Relaxed structures from a DFT study of N on O's site in amorphous Ga-Zn oxide (Ga:Zn = 2:1)

They can include metastable forms and reference structures, such as a clean host or a free molecule. Learned potentials proposed many of the starting structures, and made any amorphous part.

A periodic cell (Ga48NO95Zn24, charge +1), relaxed in r2SCAN:
168
Lattice="12.6909 0 0 0 12.6909 0 0 0 12.6909" pbc="T T T"
Ga 10.466 1.975 0.098
Ga 10.286 11.507 0.115
O 11.525 0.38 0.195
O 3.34 6.219 0.266
O 5.41 9.306 0.309
O 8.254 9.933 0.287
Ga 7.616 0.775 0.513
Ga 2.046 2.482 0.529
O 7.345 7.35 0.645
Zn 0.946 10.356 0.609
O 3.849 2.759 0.684
Ga 8.948 8.251 0.666
O 1.248 4.107 0.78
Ga 7.528 5.543 0.754
O 2.586 9.199 0.936
O 3.595 12.057 0.904
O 8.901 1.938 1.06
Ga 4.101 10.294 1.122
O 12.331 8.924 1.283
O 11.395 2.661 1.578
O 11.631 5.792 1.558
Ga 12.408 4.135 1.838
Ga 0.263 7.224 1.833
O 10.064 10.815 1.821
O 1.531 1.36 1.903
O 7.138 12.304 1.876
O 6.222 2.952 2.018
Ga 3.32 5.872 2.032
Zn 5.924 8.171 1.958
Ga 8.138 10.713 2.131
O 0.577 11.509 2.243
O 9.676 8.085 2.333
Ga 2.871 0.155 2.451
Ga 12.548 0.538 2.453
Ga 4.434 2.876 2.496
O 7.808 5.392 2.553
O 1.844 6.798 2.669
Ga 11.123 9.204 2.677
Zn 9.745 2.044 2.811
O 4.616 7.037 2.874
O 7.136 9.33 2.891
O 4.341 9.93 2.906
O 10.766 0.457 3.038
O 3.75 4.429 3.049
Zn 3.029 8.452 3.013
O 4.294 1.176 3.105
Zn 5.945 0.118 3.284
Ga 7.187 3.839 3.296
Zn 8.991 6.67 3.532
O 0.088 4.149 3.598
O 12.04 7.619 3.614
O 8.544 2.835 4.04
Ga 0.937 10.833 4.009
O 8.613 11.027 4.029
O 2.543 11.908 3.986
O 11.593 10.349 4.113
Ga 10.297 11.736 4.099
O 1.649 9.131 4.221
O 0.374 0.99 4.259
O 10.048 5.334 4.425
Zn 11.85 5.736 4.392
Zn 4.9 5.793 4.396
Ga 7.79 9.442 4.609
Zn 4.099 10.863 4.62
Ga 12.675 2.7 4.672
O 6.203 4.318 4.787
O 8.469 7.802 5.044
Ga 0.561 7.914 5.036
O 5.55 12.17 5.002
Ga 9.518 3.851 5.262
O 10.942 2.667 5.432
Zn 1.702 0.353 5.606
O 0.629 6.168 5.588
O 3.496 5.306 5.678
O 0.858 11.21 5.901
O 10.476 12.252 5.89
O 1.128 3.155 5.995
Ga 1.813 4.868 6.049
O 3.78 9.703 6.142
O 6.678 9.746 6.075
O 5.488 6.964 6.175
Zn 11.758 10.343 6.289
Ga 6.695 3.816 6.49
Ga 6.339 11.531 6.516
Ga 10.902 1.211 6.553
Ga 5.219 8.703 6.608
O 9.742 9.687 6.611
O 3.14 0.683 6.74
O 6.653 1.976 6.741
O 8.496 4.232 6.749
Ga 9.178 7.953 6.734
O 0.015 8.651 6.671
Zn 4.803 1.435 6.82
O 7.977 12.237 6.938
Zn 2.01 10.007 6.965
Ga 4.407 5.837 7.172
O 10.549 6.776 7.172
O 12.614 1.122 7.26
Ga 9.503 11.309 7.438
Ga 7.899 1.176 7.836
N 5.393 4.312 7.836
O 9.717 1.472 7.947
Ga 0.774 2.891 7.877
O 4.429 3.178 7.93
O 1.827 4.565 7.893
Zn 9.222 5.49 8.004
O 5.323 11.93 7.971
Ga 11.916 7.701 8.072
O 11.408 11.19 8.112
O 8.139 7.267 8.168
O 3.365 6.807 8.326
O 5.374 8.745 8.52
Ga 12.644 12.478 8.529
Zn 2.875 0.499 8.628
O 11.848 3.474 8.579
O 2.029 9.136 8.666
O 1.556 11.746 8.915
O 1.871 2.074 9.08
Ga 1.907 5.972 9.054
O 0.196 6.558 9.125
Ga 6.705 7.676 9.249
Ga 3.65 8.494 9.299
O 9.046 11.101 9.263
O 7.33 0.844 9.546
Zn 10.862 2.073 9.467
O 11.028 8.488 9.536
Zn 3.154 3.335 9.639
Ga 6.078 4.441 9.634
Zn 11.766 5.04 9.627
Ga 4.999 11.384 9.665
O 7.695 3.681 9.784
Zn 10.768 10.401 9.807
O 9.814 5.559 9.863
O 11.912 0.522 10.064
O 5.931 6.211 10.058
O 4.157 0.321 10.231
Zn 9.424 7.581 10.17
Ga 1.814 10.355 10.158
Zn 5.723 1.512 10.331
O 3.723 10.261 10.306
Ga 8.022 12.056 10.386
O 2.205 4.919 10.571
O 7.643 8.446 10.633
O 4.917 3.333 10.656
O 6.466 11.111 10.82
Ga 9.028 4.16 10.863
O 3.584 7.616 10.897
O 10.123 2.688 11.152
O 1.117 9.071 11.307
Ga 0.221 0.335 11.567
O 11.997 4.916 11.575
Zn 4.772 6.238 11.666
Zn 11.973 8.616 11.695
O 11.197 10.474 11.657
O 1.364 11.583 11.735
Zn 3.062 0.015 11.814
O 1.646 1.518 11.767
Ga 6.801 9.574 11.85
Ga 1.121 5.25 11.993
O 8.803 12.47 12.049
O 10.246 7.565 12.148
O 6.317 1.562 12.224
Ga 2.39 7.926 12.252
Ga 5.492 3.162 12.592
O 6.066 4.892 12.584
O 9.097 4.967 12.559
Ga 10.779 5.831 12.594
O 0.798 6.939 12.65

A periodic cell (Ga48NO95Zn24, charge +1), relaxed in HSE06:
168
Lattice="12.6909 0 0 0 12.6909 0 0 0 12.6909" pbc="T T T"
Ga 10.463 1.975 0.085
Ga 10.281 11.516 0.103
O 11.506 0.38 0.165
O 3.345 6.221 0.27
O 5.415 9.309 0.306
O 8.251 9.925 0.294
Ga 7.615 0.765 0.504
Ga 2.047 2.469 0.533
Zn 0.957 10.354 0.617
O 3.847 2.761 0.689
O 7.35 7.345 0.66
Ga 8.945 8.25 0.677
O 1.235 4.086 0.763
Ga 7.529 5.541 0.76
O 2.586 9.194 0.924
O 3.593 12.041 0.91
O 8.905 1.912 1.05
Ga 4.099 10.28 1.117
O 12.332 8.925 1.28
O 11.373 2.681 1.553
O 11.644 5.789 1.555
Ga 12.407 4.126 1.829
Ga 0.267 7.227 1.825
O 10.063 10.824 1.808
O 1.536 1.343 1.906
O 7.146 12.307 1.875
O 6.218 2.962 2.034
Ga 3.325 5.876 2.031
Zn 5.923 8.184 1.969
Ga 8.146 10.718 2.129
O 9.681 8.095 2.337
O 0.588 11.498 2.264
Ga 2.887 0.151 2.454
Ga 12.581 0.519 2.501
Ga 4.434 2.883 2.496
O 7.819 5.386 2.553
O 1.845 6.798 2.656
Ga 11.126 9.211 2.67
Zn 9.758 2.041 2.791
O 4.618 7.029 2.877
O 7.142 9.345 2.893
O 4.342 9.906 2.893
O 3.741 4.429 3.044
Zn 3.027 8.438 3.019
O 10.798 0.462 3.053
O 4.298 1.182 3.099
Zn 5.958 0.14 3.283
Ga 7.195 3.842 3.301
Zn 8.994 6.673 3.544
O 0.074 4.124 3.587
O 12.047 7.622 3.602
O 8.563 2.844 4.027
Ga 0.953 10.818 4.018
O 8.63 11.026 4.021
O 2.557 11.897 3.981
O 11.595 10.349 4.107
Ga 10.308 11.737 4.1
O 1.651 9.117 4.236
O 0.406 1.003 4.276
O 10.056 5.342 4.443
Zn 11.861 5.729 4.358
Zn 4.892 5.787 4.405
Ga 7.793 9.455 4.607
Zn 4.122 10.846 4.604
Ga 12.678 2.701 4.691
O 6.212 4.319 4.79
O 8.466 7.817 5.046
Ga 0.546 7.909 5.036
O 5.569 12.146 4.983
Ga 9.525 3.852 5.258
O 10.944 2.664 5.438
Zn 1.732 0.334 5.605
O 0.633 6.164 5.569
O 3.495 5.299 5.694
O 0.87 11.201 5.898
O 10.473 12.26 5.888
O 1.121 3.167 6.009
Ga 1.81 4.874 6.061
O 3.798 9.691 6.129
O 6.683 9.752 6.073
O 5.476 6.968 6.175
Zn 11.761 10.345 6.294
Ga 6.702 3.829 6.493
Ga 6.334 11.534 6.515
Ga 10.897 1.213 6.561
Ga 5.234 8.704 6.613
O 9.738 9.693 6.615
O 6.649 1.991 6.748
O 8.499 4.237 6.74
Ga 9.165 7.966 6.736
O 0.003 8.643 6.667
O 3.149 0.696 6.754
Zn 4.786 1.495 6.823
Zn 2.032 9.987 6.947
O 7.97 12.246 6.93
Ga 4.408 5.844 7.177
O 10.532 6.793 7.175
O 12.603 1.125 7.272
Ga 9.496 11.318 7.424
Ga 7.89 1.176 7.834
N 5.394 4.319 7.838
O 9.706 1.474 7.943
Ga 0.77 2.893 7.886
O 4.439 3.216 7.929
O 1.817 4.572 7.9
Zn 9.212 5.508 7.997
O 5.324 11.896 7.974
Ga 11.899 7.703 8.069
O 11.401 11.2 8.105
O 8.121 7.272 8.155
O 3.362 6.799 8.335
O 5.372 8.728 8.52
Ga 12.638 12.477 8.53
Zn 2.862 0.494 8.639
O 11.852 3.473 8.59
O 2.044 9.14 8.658
O 1.543 11.747 8.933
O 1.881 2.084 9.078
Ga 1.896 5.979 9.053
O 0.187 6.559 9.106
O 9.037 11.117 9.245
Ga 6.706 7.674 9.255
Ga 3.652 8.488 9.302
O 7.316 0.839 9.538
Zn 10.859 2.069 9.467
O 11.017 8.488 9.532
Zn 3.147 3.357 9.64
Ga 6.078 4.444 9.637
Zn 11.759 5.046 9.628
Ga 4.999 11.374 9.666
O 7.688 3.69 9.8
Zn 10.747 10.397 9.791
O 9.805 5.561 9.859
O 11.921 0.528 10.06
O 5.933 6.21 10.06
O 4.16 0.306 10.236
Zn 9.427 7.574 10.187
Ga 1.816 10.344 10.154
Zn 5.716 1.505 10.35
O 3.72 10.256 10.302
Ga 8.011 12.054 10.372
O 2.188 4.933 10.57
O 7.64 8.438 10.64
O 4.917 3.335 10.655
O 6.469 11.097 10.811
Ga 9.028 4.167 10.864
O 3.584 7.619 10.899
O 10.119 2.698 11.148
O 1.116 9.062 11.295
Ga 0.217 0.326 11.566
O 11.989 4.931 11.576
O 11.175 10.477 11.643
Zn 4.775 6.244 11.671
Zn 11.965 8.637 11.699
O 1.352 11.572 11.737
O 1.645 1.497 11.783
Zn 3.052 12.687 11.816
Ga 6.807 9.573 11.854
Ga 1.108 5.247 11.995
O 8.784 12.456 12.036
O 6.313 1.569 12.238
O 10.244 7.563 12.163
Ga 2.387 7.921 12.247
Ga 5.485 3.166 12.59
O 6.071 4.886 12.592
O 9.095 4.976 12.556
Ga 10.775 5.832 12.603
O 0.805 6.934 12.652

A periodic cell (Ga48NO95Zn24, net moment 1 μB), relaxed in r2SCAN:
168
Lattice="12.6909 0 0 0 12.6909 0 0 0 12.6909" pbc="T T T"
Ga 10.468 2.003 0.087
Ga 10.427 11.537 0.113
O 11.614 0.443 0.206
O 3.895 2.295 0.182
O 3.278 6.167 0.269
O 5.397 9.255 0.317
O 8.247 9.876 0.303
Ga 7.71 0.676 0.498
Ga 5.548 3.004 0.453
Ga 7.468 5.524 0.604
O 7.31 7.335 0.588
Zn 1.042 10.432 0.556
Ga 8.945 8.2 0.661
O 1.173 4.215 0.818
Ga 2.262 2.727 0.858
O 3.624 11.989 0.94
O 2.614 9.141 1.005
O 8.92 1.901 1.077
Ga 4.125 10.251 1.166
O 12.346 8.92 1.306
O 11.556 5.818 1.519
O 11.345 2.708 1.587
Ga 0.222 7.206 1.849
O 10.106 10.806 1.787
O 1.549 1.334 1.865
Ga 12.343 4.18 1.867
Zn 5.919 8.127 1.926
O 7.174 12.236 1.866
Ga 3.244 5.705 2.024
Ga 8.187 10.647 2.113
O 0.596 11.499 2.216
O 6.078 3.076 2.276
O 8.053 5.381 2.332
O 9.662 8.112 2.34
Ga 2.868 0.128 2.431
Ga 12.559 0.534 2.412
O 3.294 3.892 2.429
O 1.819 6.721 2.654
Ga 11.123 9.226 2.671
Zn 9.755 2.039 2.826
O 4.615 6.856 2.763
O 7.118 9.301 2.9
O 10.774 0.442 3.028
O 4.351 1.08 2.982
Zn 2.987 8.379 2.961
O 4.361 9.833 2.962
Zn 5.963 0.033 3.248
Ga 7.319 4.016 3.264
Ga 4.517 2.876 3.354
Zn 9.008 6.68 3.545
O 0.019 4.181 3.626
O 12.026 7.6 3.631
O 8.519 2.833 4.02
Ga 0.942 10.816 4.005
O 8.643 11.002 4.009
O 2.54 11.894 3.978
O 11.603 10.357 4.114
Ga 10.317 11.748 4.133
O 0.37 1.007 4.223
O 1.643 9.105 4.183
O 10.004 5.319 4.474
Zn 11.797 5.75 4.501
Zn 5.211 6.201 4.462
Ga 7.763 9.46 4.622
Zn 4.067 10.85 4.632
Ga 12.645 2.703 4.669
O 6.645 4.914 4.712
O 5.043 2.882 5.075
O 8.478 7.84 5.058
Ga 0.56 7.926 5.053
O 5.565 12.244 5.066
Ga 9.463 3.821 5.303
O 10.926 2.659 5.45
O 3.51 5.473 5.43
Zn 1.624 0.359 5.642
O 0.631 6.174 5.62
O 1.181 3.166 5.923
Ga 1.881 4.882 5.936
O 0.843 11.203 5.893
O 10.47 12.279 5.918
Zn 4.807 1.247 6.041
O 5.392 7.223 6.125
O 6.688 9.848 6.096
Ga 6.459 3.714 6.197
O 3.718 9.823 6.216
Zn 11.77 10.36 6.352
Ga 10.918 1.23 6.613
Ga 6.384 11.619 6.627
O 3.155 0.672 6.667
O 12.672 8.643 6.671
Ga 5.191 8.918 6.73
O 9.755 9.725 6.674
O 8.395 4.064 6.753
Ga 9.175 7.988 6.761
O 6.501 2.002 7.008
Ga 4.313 5.997 7.024
O 8 12.345 7.041
Zn 2.019 10.197 7.145
O 12.675 1.123 7.216
O 10.51 6.758 7.151
Ga 9.521 11.367 7.489
N 5.55 4.685 7.589
Ga 0.939 2.893 7.834
O 2.056 4.515 7.772
Zn 9.079 5.446 7.882
Ga 7.891 1.328 7.962
O 9.755 1.494 8.025
Ga 11.922 7.642 8.045
O 5.256 11.677 8.034
O 8.093 7.252 8.151
O 11.472 11.273 8.156
O 3.289 6.86 8.266
Zn 3.131 0.514 8.557
O 12.01 3.454 8.565
O 5.341 8.686 8.594
Ga 0.077 12.543 8.563
O 1.971 9.198 8.788
O 1.691 11.764 8.831
O 1.944 1.974 9.036
Ga 1.949 5.849 9.016
O 0.231 6.46 9.026
Ga 6.662 7.582 9.283
Ga 3.586 8.493 9.342
O 9.101 11.042 9.297
Ga 5.936 4.383 9.429
Zn 10.976 2.106 9.482
O 11.044 8.433 9.507
O 7.343 0.789 9.638
Zn 11.71 5.032 9.563
O 7.553 3.582 9.721
O 9.75 5.476 9.735
Zn 10.863 10.352 9.79
Ga 5.041 11.389 9.802
O 12.047 0.591 10.096
O 5.912 6.11 10.108
Zn 9.427 7.541 10.116
O 4.734 3.269 10.244
O 4.248 0.348 10.286
Ga 1.905 10.506 10.256
Zn 5.802 1.656 10.435
Zn 2.787 2.993 10.403
O 3.777 10.215 10.393
Ga 8.074 12.002 10.407
O 2.093 4.864 10.594
O 7.636 8.379 10.627
Ga 8.934 4.087 10.732
O 3.474 7.501 10.868
O 6.526 11.076 10.906
O 10.086 2.663 11.119
O 11.915 4.921 11.527
O 1.17 9.274 11.48
Ga 0.39 0.59 11.598
Zn 4.645 6.033 11.616
O 11.257 10.451 11.652
O 1.541 11.846 11.733
Zn 12.023 8.614 11.836
O 1.615 1.947 11.857
Ga 6.808 9.492 11.867
Zn 3.272 0.404 11.999
Ga 1.006 5.27 11.987
O 10.222 7.545 12.125
O 8.902 12.422 12.054
O 6.454 1.627 12.318
Ga 2.39 7.916 12.28
O 9.013 4.951 12.395
O 5.962 4.73 12.647
Ga 10.688 5.792 12.554
O 0.737 6.992 12.602

A periodic cell (Ga48NO95Zn24, net moment 1 μB), relaxed in HSE06:
168
Lattice="12.6909 0 0 0 12.6909 0 0 0 12.6909" pbc="T T T"
Ga 10.466 2 0.072
Ga 10.419 11.545 0.097
O 11.595 0.443 0.169
O 3.897 2.308 0.193
O 3.28 6.166 0.273
O 5.407 9.27 0.319
O 8.245 9.872 0.307
Ga 7.706 0.669 0.489
Ga 5.55 3.009 0.46
Ga 7.474 5.525 0.612
O 7.317 7.332 0.601
Zn 1.065 10.438 0.556
Ga 8.943 8.203 0.667
O 1.168 4.192 0.805
Ga 2.261 2.713 0.857
O 3.612 11.983 0.942
O 2.622 9.143 1.001
O 8.926 1.877 1.064
Ga 4.128 10.251 1.165
O 12.352 8.922 1.307
O 11.573 5.814 1.515
O 11.325 2.727 1.559
Ga 0.228 7.208 1.849
O 10.106 10.814 1.773
O 1.555 1.327 1.877
Ga 12.344 4.17 1.857
Zn 5.923 8.138 1.929
O 7.183 12.24 1.868
Ga 3.25 5.71 2.025
Ga 8.193 10.653 2.109
O 0.607 11.492 2.235
O 6.076 3.086 2.28
O 8.052 5.379 2.337
O 9.669 8.121 2.34
Ga 2.883 0.128 2.436
O 3.298 3.902 2.437
Ga 12.592 0.517 2.463
O 1.822 6.721 2.645
Ga 11.126 9.235 2.662
Zn 9.767 2.037 2.803
O 4.615 6.857 2.772
O 7.127 9.313 2.9
O 10.804 0.447 3.04
O 4.359 1.084 2.979
Zn 2.989 8.377 2.96
O 4.364 9.834 2.955
Zn 5.98 0.052 3.255
Ga 7.321 4.016 3.266
Ga 4.517 2.88 3.353
O 0.006 4.159 3.614
Zn 9.015 6.682 3.551
O 12.033 7.603 3.62
O 8.535 2.841 4.002
Ga 0.959 10.803 4.014
O 8.658 11.001 4.001
O 2.549 11.893 3.978
O 11.607 10.357 4.105
Ga 10.326 11.747 4.131
O 0.394 1.02 4.244
O 1.647 9.095 4.192
O 10.01 5.32 4.482
Zn 11.807 5.744 4.466
Zn 5.197 6.194 4.478
Ga 7.773 9.465 4.616
Zn 4.081 10.848 4.628
Ga 12.643 2.707 4.687
O 6.635 4.902 4.709
Ga 0.551 7.923 5.05
O 5.042 2.879 5.07
O 8.475 7.847 5.057
O 5.575 12.245 5.066
Ga 9.464 3.82 5.296
O 10.924 2.653 5.452
O 3.507 5.464 5.457
O 0.634 6.172 5.599
Zn 1.638 0.348 5.655
O 1.168 3.179 5.937
O 0.85 11.194 5.893
O 10.471 12.278 5.913
Zn 4.811 1.248 6.042
Ga 1.874 4.888 5.951
O 5.375 7.223 6.135
O 6.686 9.846 6.08
Ga 6.46 3.711 6.195
O 3.735 9.824 6.213
Zn 11.77 10.356 6.354
Ga 10.914 1.225 6.612
Ga 6.391 11.61 6.621
O 3.163 0.677 6.682
O 8.392 4.068 6.737
O 12.652 8.63 6.661
Ga 5.201 8.917 6.734
O 9.744 9.725 6.672
Ga 9.16 7.992 6.762
O 6.51 2.001 6.998
Ga 4.31 6.001 7.04
O 8.002 12.339 7.03
O 10.486 6.76 7.149
Zn 2.043 10.197 7.144
O 12.665 1.122 7.223
Ga 9.519 11.364 7.481
N 5.551 4.681 7.592
Ga 0.922 2.901 7.842
O 2.033 4.523 7.78
Zn 9.062 5.453 7.879
Ga 7.888 1.315 7.952
O 9.747 1.49 8.014
Ga 11.898 7.636 8.034
O 5.281 11.653 8.034
O 8.073 7.255 8.14
O 11.464 11.273 8.15
O 3.288 6.847 8.289
Zn 3.105 0.525 8.572
O 11.999 3.455 8.572
O 5.337 8.674 8.593
Ga 0.066 12.536 8.559
O 1.987 9.2 8.785
O 1.678 11.762 8.84
O 1.938 1.995 9.038
Ga 1.93 5.855 9.017
O 0.215 6.463 9.01
Ga 6.66 7.581 9.287
O 9.095 11.056 9.284
Ga 5.938 4.384 9.438
Ga 3.591 8.489 9.352
Zn 10.964 2.098 9.477
O 11.016 8.43 9.48
O 7.339 0.791 9.629
Zn 11.703 5.035 9.568
O 7.551 3.598 9.738
O 9.741 5.479 9.735
Zn 10.841 10.338 9.779
Ga 5.04 11.388 9.796
O 12.057 0.598 10.086
O 5.907 6.111 10.101
Zn 9.426 7.532 10.127
O 4.736 3.27 10.239
O 4.248 0.341 10.285
Ga 1.908 10.496 10.254
Zn 5.798 1.653 10.446
Zn 2.789 3.013 10.397
O 3.777 10.219 10.384
Ga 8.064 12.004 10.393
O 2.076 4.878 10.596
O 7.628 8.372 10.634
Ga 8.935 4.097 10.738
O 3.491 7.518 10.886
O 6.527 11.069 10.893
O 10.086 2.677 11.115
O 11.915 4.939 11.531
O 1.174 9.265 11.476
Ga 0.383 0.577 11.593
Zn 4.653 6.04 11.623
O 11.24 10.451 11.641
O 1.526 11.83 11.731
O 1.634 1.908 11.865
Zn 12.023 8.636 11.873
Ga 6.813 9.499 11.867
Zn 3.26 0.403 11.995
Ga 1.001 5.274 11.996
O 8.884 12.411 12.043
O 10.223 7.546 12.139
O 6.45 1.629 12.329
Ga 2.391 7.914 12.284
O 9.016 4.961 12.398
Ga 10.69 5.796 12.562
O 0.745 6.992 12.611
O 5.974 4.73 12.656

A periodic cell (Ga48NO95Zn24, charge -1), relaxed in r2SCAN:
168
Lattice="12.6909 0 0 0 12.6909 0 0 0 12.6909" pbc="T T T"
Ga 10.465 1.996 0.085
Ga 10.413 11.527 0.127
O 11.601 0.439 0.199
O 3.887 2.292 0.183
O 3.329 6.246 0.295
O 5.409 9.256 0.294
O 8.247 9.868 0.32
Ga 7.707 0.661 0.502
Ga 5.547 2.987 0.461
Zn 0.977 10.387 0.544
Ga 7.471 5.513 0.628
O 7.314 7.325 0.599
Ga 8.952 8.188 0.651
Ga 2.25 2.732 0.842
O 1.143 4.209 0.796
O 3.638 11.994 0.918
O 2.606 9.142 0.968
O 8.924 1.88 1.08
Ga 4.117 10.248 1.126
O 12.347 8.909 1.32
O 11.544 5.818 1.501
O 11.352 2.71 1.579
Ga 0.212 7.194 1.839
O 10.097 10.805 1.806
O 1.553 1.334 1.851
Ga 12.333 4.192 1.889
Zn 5.924 8.141 1.93
O 7.174 12.22 1.874
Ga 3.252 5.718 2.026
Ga 8.181 10.625 2.14
O 0.578 11.505 2.21
O 6.085 3.056 2.287
O 9.667 8.091 2.336
Ga 2.877 0.129 2.408
Ga 12.572 0.549 2.426
O 3.296 3.903 2.416
O 8.066 5.368 2.353
O 1.815 6.724 2.639
Ga 11.127 9.197 2.685
Zn 9.78 2.045 2.822
O 4.611 6.871 2.765
Zn 2.997 8.383 2.925
O 7.134 9.272 2.94
O 4.368 9.845 2.925
O 10.79 0.443 3.033
O 4.35 1.088 2.961
Zn 5.956 0.04 3.243
Ga 7.323 4 3.287
Ga 4.513 2.882 3.355
O 12.679 4.219 3.647
Zn 9.022 6.663 3.562
O 12.034 7.586 3.66
O 8.555 2.835 4.005
Ga 0.943 10.823 3.985
O 8.646 10.987 4.028
O 2.542 11.899 3.951
O 1.663 9.12 4.147
O 11.596 10.34 4.116
Ga 10.319 11.739 4.118
O 0.395 1.057 4.217
Zn 5.22 6.196 4.454
O 10.005 5.329 4.553
Zn 11.798 5.77 4.645
Zn 4.059 10.847 4.61
Ga 12.674 2.747 4.698
O 6.628 4.886 4.719
Ga 7.792 9.432 4.671
Ga 0.61 7.931 5.042
O 5.013 2.861 5.08
O 8.526 7.818 5.094
O 5.553 12.246 5.054
Ga 9.466 3.805 5.336
O 10.95 2.659 5.458
O 3.616 5.427 5.508
Zn 1.606 0.365 5.641
O 0.723 6.191 5.627
O 1.209 3.206 5.95
O 0.818 11.229 5.856
O 10.475 12.276 5.906
Ga 1.974 4.91 6.024
O 5.379 7.332 6.019
Zn 4.778 1.232 6.052
O 6.699 9.882 6.107
O 3.699 9.871 6.22
Ga 6.372 3.703 6.253
Zn 11.753 10.347 6.328
Ga 10.927 1.226 6.61
Ga 6.39 11.652 6.618
O 3.134 0.645 6.669
O 8.358 3.821 6.748
O 0.158 8.725 6.681
Ga 5.183 8.97 6.718
O 9.762 9.705 6.692
Ga 9.29 7.897 6.782
O 8.008 12.37 7.026
O 6.403 1.954 7.057
Ga 4.529 6.014 7.053
O 10.744 6.877 7.126
Zn 1.955 10.133 7.1
O 12.685 1.123 7.215
Ga 9.517 11.366 7.471
N 5.878 4.894 7.629
O 2.053 4.51 7.847
Ga 7.894 1.372 7.921
Ga 0.948 2.906 7.856
O 9.769 1.462 8.031
O 5.274 11.659 8.039
Zn 8.238 5.184 8.107
Ga 12.074 7.73 8.078
O 11.476 11.265 8.148
O 3.345 6.844 8.213
O 8.141 7.223 8.192
Zn 3.118 0.484 8.554
O 12.019 3.458 8.577
O 5.346 8.68 8.582
Ga 0.075 12.541 8.56
O 1.96 9.182 8.783
O 1.679 11.748 8.842
O 1.946 1.952 9.042
Ga 2.034 5.869 9.078
O 0.307 6.493 9.076
Ga 6.656 7.571 9.294
Ga 3.579 8.463 9.305
O 9.093 11.065 9.285
Ga 5.841 4.409 9.41
Zn 11.634 5.119 9.405
Zn 10.979 2.121 9.48
O 7.379 0.861 9.637
O 7.594 3.763 9.636
O 11.138 8.457 9.585
O 9.704 5.48 9.677
Zn 10.846 10.396 9.8
Ga 5.034 11.357 9.798
Zn 9.452 7.493 10.003
O 12.038 0.588 10.091
O 5.903 6.135 10.193
Ga 1.901 10.481 10.25
O 4.239 0.318 10.282
O 4.744 3.248 10.285
Zn 5.782 1.622 10.425
Zn 2.789 2.973 10.405
O 3.778 10.173 10.391
Ga 8.071 12.043 10.386
O 2.115 4.828 10.636
O 7.651 8.401 10.607
Ga 8.97 4.112 10.743
O 3.339 7.419 10.786
O 6.532 11.099 10.899
O 10.059 2.642 11.116
O 11.857 4.929 11.445
O 1.142 9.254 11.463
Ga 0.376 0.562 11.596
Zn 4.654 6.066 11.65
Zn 11.993 8.572 11.653
O 11.262 10.46 11.663
O 1.528 11.819 11.733
O 1.611 1.915 11.855
Ga 0.926 5.234 11.938
Ga 6.83 9.505 11.851
Zn 3.248 0.398 11.988
O 10.209 7.542 12.1
O 8.894 12.412 12.051
O 6.451 1.61 12.316
Ga 2.357 7.89 12.262
O 9.017 4.939 12.418
Ga 10.686 5.801 12.533
O 0.719 6.957 12.586
O 5.967 4.714 12.682
